Relaxed structures from a DFT study of these cases:
- interstitial H in Co (P63/mmc); ferromagnetic
- a neutral Co vacancy in Co (P63/mmc); ferromagnetic
- H trapped at a vacancy in Co (P63/mmc); ferromagnetic
- H migration by the interstitial mechanism in Co (P63/mmc); ferromagnetic

They can include metastable forms, forms that only their symmetry keeps from distorting, and reference structures, such as a clean host or a free molecule. Many lattices were held, and may come from another functional. Learned potentials proposed many of the starting structures, and made any amorphous part.

A supercell (96 Co and 1 H atoms, net moment 157.7 μB), relaxed in RPBE:
97
Lattice="10.0648 0 0 -5.0324 8.7164 0 0 0 12.1992" pbc="T T T"
Co -0.007 1.458 1.012
Co 2.516 1.485 0.994
Co 5.04 1.458 1.012
Co 7.549 1.454 1.016
Co -1.258 3.632 1.017
Co 1.257 3.635 1.017
Co 3.776 3.636 1.017
Co 6.291 3.632 1.017
Co -2.516 5.803 1.013
Co 0.002 5.808 1.017
Co 2.516 5.811 1.016
Co 5.031 5.809 1.017
Co -3.802 7.975 0.995
Co -1.23 7.975 0.995
Co 1.262 7.99 1.017
Co 3.771 7.99 1.017
H 2.516 0.001 2.034
Co 1.23 0.743 3.072
Co 3.802 0.743 3.072
Co 6.295 0.727 3.05
Co 8.803 0.727 3.05
Co -0.002 2.909 3.05
Co 2.517 2.915 3.055
Co 5.035 2.909 3.05
Co 7.549 2.906 3.051
Co -1.256 5.082 3.05
Co 1.259 5.085 3.05
Co 3.774 5.085 3.051
Co 6.289 5.082 3.05
Co -2.516 7.232 3.072
Co 0.008 7.26 3.055
Co 2.516 7.263 3.05
Co 5.025 7.26 3.055
Co -0.002 1.454 5.083
Co 2.516 1.457 5.089
Co 5.035 1.454 5.083
Co 7.549 1.453 5.085
Co -1.258 3.632 5.085
Co 1.258 3.633 5.084
Co 3.775 3.633 5.084
Co 6.291 3.632 5.085
Co -2.516 5.809 5.083
Co 0 5.81 5.084
Co 2.516 5.811 5.084
Co 5.033 5.81 5.084
Co -3.777 7.989 5.088
Co -1.255 7.989 5.088
Co 1.259 7.991 5.084
Co 3.774 7.991 5.084
Co 1.258 0.727 7.12
Co 3.775 0.727 7.12
Co 6.291 0.726 7.118
Co 8.807 0.726 7.118
Co 0 2.906 7.118
Co 2.516 2.908 7.117
Co 5.033 2.906 7.118
Co 7.549 2.906 7.118
Co -1.257 5.085 7.118
Co 1.259 5.085 7.116
Co 3.774 5.085 7.116
Co 6.29 5.085 7.118
Co -2.516 7.263 7.119
Co 0.002 7.263 7.118
Co 2.516 7.264 7.116
Co 5.031 7.263 7.117
Co -0.001 1.454 9.149
Co 2.516 1.454 9.147
Co 5.034 1.454 9.149
Co 1.258 3.632 9.148
Co 3.775 3.633 9.149
Co -2.516 5.81 9.149
Co 0 5.811 9.149
Co 2.516 5.811 9.148
Co 5.032 5.811 9.149
Co -3.775 7.99 9.147
Co -1.258 7.99 9.147
Co 1.259 7.991 9.149
Co 3.774 7.991 9.149
Co 7.549 1.453 9.15
Co -1.258 3.632 9.15
Co 6.291 3.632 9.15
Co 1.255 0.728 11.178
Co 3.777 0.728 11.178
Co 6.292 0.726 11.182
Co 8.806 0.726 11.182
Co 0 2.907 11.182
Co 2.516 2.909 11.183
Co 5.032 2.907 11.182
Co 7.549 2.906 11.183
Co -1.257 5.085 11.182
Co 1.258 5.085 11.182
Co 3.774 5.085 11.182
Co 6.29 5.085 11.182
Co -2.516 7.261 11.178
Co 0.002 7.263 11.183
Co 2.516 7.264 11.182
Co 5.03 7.263 11.183

A supercell (95 Co and 1 H atoms, net moment 156.6 μB), relaxed in RPBE:
96
Lattice="10.0648 0 0 -5.0324 8.7164 0 0 0 12.1992" pbc="T T T"
Co 2.504 1.446 1.011
Co 7.56 1.445 1.01
Co 5.033 1.454 1.016
Co -1.239 3.608 1.017
Co 1.239 3.608 1.019
Co 3.778 3.632 1.017
Co 6.289 3.631 1.017
Co -2.515 5.806 1.016
Co 0 5.808 1.017
Co 2.515 5.806 1.016
Co 5.035 5.799 1.014
Co -3.758 7.994 0.997
Co -1.25 7.986 1.018
Co 1.251 7.986 1.016
Co 3.759 7.993 0.996
H 0.003 0.128 1.944
Co 3.78 0.726 3.049
Co 6.285 0.726 3.049
Co 1.264 0.756 3.045
Co 8.803 0.757 3.046
Co -0.001 2.899 3.033
Co 2.518 2.907 3.048
Co 7.549 2.907 3.048
Co -1.259 5.085 3.048
Co 1.26 5.085 3.049
Co 2.509 7.263 3.049
Co 5.033 2.909 3.052
Co 3.777 5.085 3.052
Co 6.29 5.085 3.052
Co -2.509 7.263 3.053
Co 0 7.262 3.052
Co 5.034 7.261 3.052
Co 0.001 1.454 5.106
Co 2.516 1.454 5.07
Co 5.033 1.453 5.084
Co 7.551 1.453 5.069
Co -1.254 3.631 5.071
Co 1.256 3.63 5.071
Co 3.775 3.634 5.089
Co 6.292 3.634 5.088
Co -2.513 5.813 5.083
Co 0.001 5.813 5.084
Co 2.514 5.813 5.083
Co 5.033 5.819 5.077
Co -3.77 7.996 5.075
Co -1.256 7.992 5.085
Co 1.257 7.992 5.083
Co 3.772 7.996 5.074
Co 1.261 0.727 7.116
Co 3.772 0.728 7.119
Co 6.294 0.729 7.119
Co 8.805 0.727 7.118
Co 0.001 2.909 7.117
Co 2.515 2.906 7.119
Co 5.033 2.906 7.117
Co 7.551 2.906 7.118
Co -1.258 5.08 7.116
Co 1.259 5.08 7.118
Co 3.776 5.086 7.116
Co 6.291 5.086 7.114
Co -2.517 7.265 7.118
Co 0.001 7.263 7.116
Co 2.519 7.265 7.118
Co 5.033 7.268 7.119
Co 0 1.452 9.121
Co 3.773 3.631 9.145
Co 6.292 3.631 9.144
Co -2.514 5.811 9.15
Co 0 5.811 9.148
Co 2.515 5.811 9.149
Co 5.033 5.811 9.144
Co -1.256 7.989 9.148
Co 1.257 7.989 9.147
Co 2.514 1.45 9.164
Co 5.032 1.451 9.151
Co 7.552 1.45 9.164
Co -1.252 3.627 9.165
Co 1.253 3.627 9.166
Co -3.773 7.996 9.162
Co 3.774 7.996 9.161
Co 1.238 0.741 11.198
Co 3.776 0.723 11.184
Co 6.288 0.723 11.184
Co 8.827 0.74 11.197
Co 0 2.875 11.215
Co 2.515 2.902 11.185
Co 5.033 2.907 11.181
Co 7.55 2.902 11.183
Co -1.258 5.081 11.184
Co 1.259 5.081 11.185
Co 3.775 5.081 11.181
Co 6.29 5.081 11.179
Co -2.515 7.26 11.187
Co 0 7.26 11.181
Co 2.514 7.26 11.186
Co 5.032 7.259 11.182

A supercell (95 Co and 1 H atoms, net moment 156.7 μB), relaxed in RPBE:
96
Lattice="10.0648 0 0 -5.0324 8.7164 0 0 0 12.1992" pbc="T T T"
H -0.001 2.534 0.734
Co 2.499 1.446 1.018
Co 7.564 1.445 1.018
Co 5.032 1.457 1.015
Co -1.272 3.636 1.021
Co 1.271 3.636 1.021
Co 3.777 3.636 1.016
Co 6.286 3.636 1.016
Co -2.518 5.811 1.016
Co -0.001 5.819 1.016
Co 2.516 5.81 1.016
Co 5.032 5.811 1.016
Co -3.781 8.02 1.016
Co -1.258 7.99 1.016
Co 1.256 7.989 1.016
Co 3.78 8.02 1.016
Co 1.241 0.732 3.03
Co 3.774 0.727 3.047
Co 6.289 0.727 3.047
Co 8.823 0.732 3.03
Co -0.001 2.874 3.028
Co 2.518 2.906 3.047
Co 7.545 2.906 3.047
Co -1.259 5.088 3.05
Co 1.258 5.088 3.05
Co -2.517 7.263 3.047
Co -0.001 7.264 3.05
Co 2.515 7.263 3.047
Co 5.032 7.267 3.046
Co 5.032 2.908 3.05
Co 3.776 5.085 3.051
Co 6.288 5.085 3.051
Co -0.001 1.454 5.104
Co 2.511 1.45 5.069
Co 5.032 1.451 5.081
Co 7.553 1.45 5.069
Co -1.253 3.629 5.066
Co 1.251 3.629 5.066
Co 3.772 3.632 5.087
Co 6.291 3.631 5.087
Co -2.516 5.812 5.082
Co -0.001 5.813 5.084
Co 2.514 5.812 5.082
Co 5.032 5.813 5.085
Co -3.776 7.995 5.069
Co -1.258 7.989 5.082
Co 1.257 7.989 5.082
Co 3.774 7.995 5.069
Co 1.258 0.726 7.116
Co 3.771 0.729 7.115
Co 6.292 0.729 7.115
Co 8.805 0.726 7.116
Co -0.001 2.906 7.115
Co 2.513 2.905 7.115
Co 5.032 2.905 7.115
Co 7.55 2.905 7.115
Co -1.259 5.081 7.115
Co 1.258 5.081 7.115
Co 3.774 5.085 7.115
Co 6.289 5.086 7.115
Co -2.52 7.266 7.115
Co -0.001 7.265 7.116
Co 2.519 7.266 7.115
Co 5.032 7.266 7.115
Co -0.001 1.456 9.132
Co 5.032 1.452 9.15
Co 3.772 3.632 9.144
Co 6.291 3.632 9.144
Co -2.515 5.812 9.148
Co -0.001 5.812 9.146
Co 2.514 5.812 9.148
Co 5.032 5.813 9.144
Co -1.258 7.99 9.148
Co 1.257 7.99 9.148
Co 2.512 1.451 9.16
Co 7.552 1.45 9.16
Co -1.254 3.63 9.163
Co 1.252 3.63 9.163
Co -3.776 7.996 9.162
Co 3.774 7.996 9.162
Co 1.245 0.727 11.198
Co 3.775 0.727 11.183
Co 6.289 0.727 11.183
Co 8.818 0.726 11.199
Co -0.001 2.873 11.193
Co 2.52 2.906 11.18
Co 5.032 2.908 11.181
Co 7.544 2.906 11.181
Co -1.259 5.088 11.179
Co 1.258 5.088 11.179
Co 3.775 5.085 11.179
Co 6.288 5.085 11.179
Co -2.516 7.262 11.184
Co -0.001 7.265 11.18
Co 2.514 7.262 11.184
Co 5.032 7.266 11.185

A supercell (95 Co and 1 H atoms, net moment 156.6 μB), relaxed in RPBE:
96
Lattice="10.0648 0 0 -5.0324 8.7164 0 0 0 12.1992" pbc="T T T"
Co 2.503 1.448 1.01
Co 7.559 1.445 1.01
Co 5.032 1.455 1.018
Co -1.247 3.628 1.009
Co 1.246 3.626 1.01
Co 3.778 3.635 1.016
Co 6.287 3.634 1.017
Co -2.519 5.811 1.02
Co -0.001 5.815 1.018
Co 2.518 5.81 1.019
Co 5.032 5.807 1.017
Co -3.774 8.003 1.009
Co -1.256 7.989 1.018
Co 1.255 7.989 1.018
Co 3.773 8.002 1.009
H 0.003 1.452 2.099
Co 1.254 0.727 3.035
Co 3.773 0.726 3.05
Co 6.29 0.726 3.05
Co 8.811 0.729 3.036
Co 0 2.903 3.036
Co 2.52 2.909 3.049
Co 7.546 2.906 3.05
Co 1.257 5.084 3.05
Co 2.516 7.265 3.05
Co 5.033 7.262 3.05
Co 5.033 2.907 3.051
Co -1.257 5.085 3.05
Co 3.776 5.085 3.052
Co 6.289 5.085 3.051
Co -2.517 7.265 3.05
Co 0 7.264 3.051
Co 2.515 1.45 5.072
Co 7.551 1.45 5.072
Co 0.001 1.453 5.099
Co 5.033 1.451 5.083
Co -1.254 3.633 5.073
Co 1.254 3.632 5.072
Co 3.773 3.631 5.088
Co 6.292 3.631 5.087
Co -2.514 5.812 5.083
Co 0 5.812 5.084
Co 2.514 5.812 5.083
Co 5.032 5.813 5.088
Co -3.772 7.993 5.073
Co -1.257 7.99 5.084
Co 1.257 7.99 5.083
Co 3.773 7.994 5.072
Co 1.259 0.726 7.118
Co 3.772 0.729 7.12
Co 6.293 0.729 7.119
Co 8.805 0.726 7.118
Co 0 2.907 7.119
Co 2.514 2.905 7.117
Co 5.032 2.905 7.116
Co 7.551 2.905 7.117
Co -1.258 5.082 7.119
Co 1.259 5.082 7.12
Co 3.774 5.086 7.117
Co 6.291 5.086 7.116
Co -2.519 7.266 7.119
Co 0 7.264 7.114
Co 2.519 7.266 7.118
Co 5.032 7.268 7.118
Co -0.001 1.453 9.127
Co 3.773 3.632 9.145
Co 6.291 3.632 9.144
Co 0 5.814 9.149
Co 5.032 5.813 9.146
Co -1.257 7.99 9.149
Co 1.256 7.99 9.149
Co 2.511 1.45 9.165
Co 5.032 1.452 9.151
Co 7.553 1.451 9.165
Co -1.253 3.63 9.165
Co 1.253 3.63 9.165
Co -2.515 5.812 9.152
Co 2.515 5.812 9.151
Co -3.774 7.997 9.165
Co 3.773 7.996 9.165
Co 1.236 0.74 11.21
Co 3.774 0.727 11.185
Co 6.288 0.727 11.184
Co 8.826 0.739 11.21
Co -0.001 2.882 11.209
Co 2.515 2.905 11.184
Co 5.032 2.909 11.181
Co 7.55 2.906 11.182
Co -1.259 5.087 11.185
Co 1.258 5.087 11.185
Co 3.775 5.084 11.181
Co 6.288 5.084 11.181
Co -2.516 7.263 11.184
Co -0.001 7.265 11.181
Co 2.514 7.263 11.184
Co 5.032 7.266 11.183
